Relaxed crystal structures

Cs3RbNi2O6 (Pm), relaxed in r2SCAN+U:
{"group": "Pm", "cell": {"a": 6.64, "b": 5.941, "c": 7.424, "beta": 117.7}, "sites": [["Rb", "1a", 0.41, 0, 0.299], ["Cs", "1a", 0.1169, 0, 0.7106], ["Cs", "1b", 0.5925, 0.5, 0.7059], ["Cs", "1b", 0.8904, 0.5, 0.3086], ["Ni", "1a", 0.8276, 0, 0.0003], ["Ni", "1b", 0.1791, 0.5, 0.0187], ["O", "1a", 0.7923, 0, 0.218], ["O", "1a", 0.6023, 0, 0.7538], ["O", "1b", 0.1825, 0.5, 0.786], ["O", "1b", 0.4185, 0.5, 0.2541], ["O", "2c", 0.0102, 0.2473, 0.0178]]}

CuMg3Ni2O6 (C2/m), relaxed in r2SCAN+U:
{"group": "C2/m", "cell": {"a": 15.769, "b": 2.939, "c": 5.205, "beta": 112.21}, "sites": [["Cu", "2a", 0, 0, 0], ["Ni", "4i", 0.6665, 0, -0.0113], ["Mg", "2d", 0, 0.5, 0.5], ["Mg", "4i", 0.1677, 0, 0.4943], ["O", "4i", 0.5808, 0, 0.2331], ["O", "4i", 0.0882, 0, 0.724], ["O", "4i", 0.2483, 0, 0.254]]}

Li3Ni2RhO6 (C2), relaxed in r2SCAN+U:
{"group": "C2", "cell": {"a": 5.113, "b": 8.694, "c": 5.095, "beta": 111.45}, "sites": [["Li", "2a", 0, 0, 0], ["Li", "2a", 0, 0.3275, 0], ["Li", "2b", 0, 0.1636, 0.5], ["Ni", "2a", 0, 0.662, 0], ["Ni", "2b", 0, 0.4938, 0.5], ["Rh", "2b", 0, 0.8322, 0.5], ["O", "4c", 0.2285, 0.6657, 0.7434], ["O", "4c", 0.2333, 0.8306, 0.2619], ["O", "4c", 0.2377, 0.4921, 0.2683]]}

Li3Ni2RuO6 (C2), relaxed in r2SCAN+U:
{"group": "C2", "cell": {"a": 5.044, "b": 8.827, "c": 5.028, "beta": 109.22}, "sites": [["Ni", "2a", 0, 0, 0], ["Ni", "2a", 0, 0.3283, 0], ["Li", "2a", 0, 0.669, 0], ["Li", "2b", 0, 0.8335, 0.5], ["Li", "2b", 0, 0.1673, 0.5], ["Ru", "2b", 0, 0.5047, 0.5], ["O", "4c", 0.2653, -0.003, 0.7431], ["O", "4c", 0.2352, 0.3459, 0.7425], ["O", "4c", 0.2434, 0.6594, 0.7441]]}

Li3Ni2RuO6 (C2/m), relaxed in r2SCAN+U:
{"group": "C2/m", "cell": {"a": 5.164, "b": 8.648, "c": 5.126, "beta": 112.04}, "sites": [["Li", "2a", 0, 0, 0], ["Ni", "4g", 0, 0.3274, 0], ["Li", "4h", 0, 0.1634, 0.5], ["Ru", "2d", 0, 0.5, 0.5], ["O", "4i", 0.2749, 0, 0.7368], ["O", "8j", 0.2347, 0.3398, 0.7491]]}

Li3Ni2RuO6 (C2), relaxed in PBE0:
{"group": "C2", "cell": {"a": 5.106, "b": 8.727, "c": 5.076, "beta": 110.08}, "sites": [["Li", "2a", 0, 0, 0], ["Li", "2a", 0, 0.665, 0], ["Li", "2b", 0, 0.1645, 0.5], ["Ni", "2a", 0, 0.325, 0], ["Ni", "2b", 0, 0.8323, 0.5], ["Ru", "2b", 0, 0.5017, 0.5], ["O", "4c", 0.269, -0.0073, 0.7342], ["O", "4c", 0.2339, 0.3447, 0.7389], ["O", "4c", 0.2366, 0.66, 0.7397]]}

Li3Ni2RuO6 (C2/m), relaxed in r2SCAN+U:
{"group": "C2/m", "cell": {"a": 15.644, "b": 2.903, "c": 5.134, "beta": 110.97}, "sites": [["Ru", "2a", 0, 0, 0], ["Ni", "4i", 0.672, 0, 0.001], ["Li", "2d", 0, 0.5, 0.5], ["Li", "4i", 0.1807, 0, 0.5099], ["O", "4i", 0.5768, 0, 0.2403], ["O", "4i", 0.0809, 0, 0.7865], ["O", "4i", 0.248, 0, 0.237]]}
